Relaxed structures from a DFT study of these cases:
- solid W(C4H6)(CO)4 (C4H6 has SMILES C=CC=C); molecular crystal, 2 formula units per primitive cell, hypothetical packing copied from the Cr analogue
- gaseous W(C4H6)(CO)4 (C4H6 has SMILES C=CC=C); 2 formula units per primitive cell, hypothetical packing copied from the Cr analogue

They can include metastable forms, forms that only their symmetry keeps from distorting, and reference structures, such as a clean host or a free molecule. Many lattices were held, and may come from another functional.

The crystal (W(C4H6)(CO)4), relaxed in rev-vdW-DF2 with the lattice free:
{"group": "P-1", "cell": {"a": 6.478, "b": 6.899, "c": 11.135, "alpha": 82.83, "beta": 80.48, "gamma": 69.1}, "sites": [["C", "2i", 0.1046, 0.6358, 0.3486], ["C", "2i", 0.1297, 0.1644, 0.3103], ["C", "2i", 0.1848, 0.1889, 0.1842], ["C", "2i", 0.2103, 0.6091, 0.1133], ["C", "2i", 0.4098, 0.9327, 0.8017], ["C", "2i", 0.414, 0.1418, 0.1282], ["C", "2i", 0.429, 0.4667, 0.7837], ["C", "2i", 0.4546, 0.2962, 0.4172], ["H", "2i", 0.0449, 0.776, 0.6502], ["H", "2i", 0.0543, 0.2649, 0.126], ["H", "2i", 0.2405, 0.0464, 0.3673], ["H", "2i", 0.2421, 0.9465, 0.8456], ["H", "2i", 0.4199, 0.0286, 0.7169], ["H", "2i", 0.4442, 0.1848, 0.0308], ["O", "2i", 0.0359, 0.2342, 0.5973], ["O", "2i", 0.1403, 0.7435, 0.0399], ["O", "2i", 0.2822, 0.4019, 0.8134], ["O", "2i", 0.4745, 0.7539, 0.4899], ["W", "2i", 0.3332, 0.4097, 0.2547]]}

A free molecule (8 C, 6 H, 4 O and 1 W atoms), relaxed in rev-vdW-DF2:
19
pbc="F F F"
H -2.047 0.55 1.822
H -1.923 1.436 0.209
H -0.558 1.923 -1.339
H 1.197 1.709 -1.86
H 0.326 1.063 2.323
H 1.924 1.633 0.51
O 2.5 -1.649 1.684
O -2.31 -0.695 -2.254
O -1.34 -3.115 1.166
O 1.787 -1.999 -2.382
C 1.627 -1.201 1.056
C -1.453 -0.619 -1.475
C -0.797 -2.21 0.667
C 1.143 -1.517 -1.535
C -1.407 0.936 1.028
C 0.448 1.598 -1.076
C -0.065 1.214 1.315
C 0.866 1.546 0.259
W 0.081 -0.602 -0.118
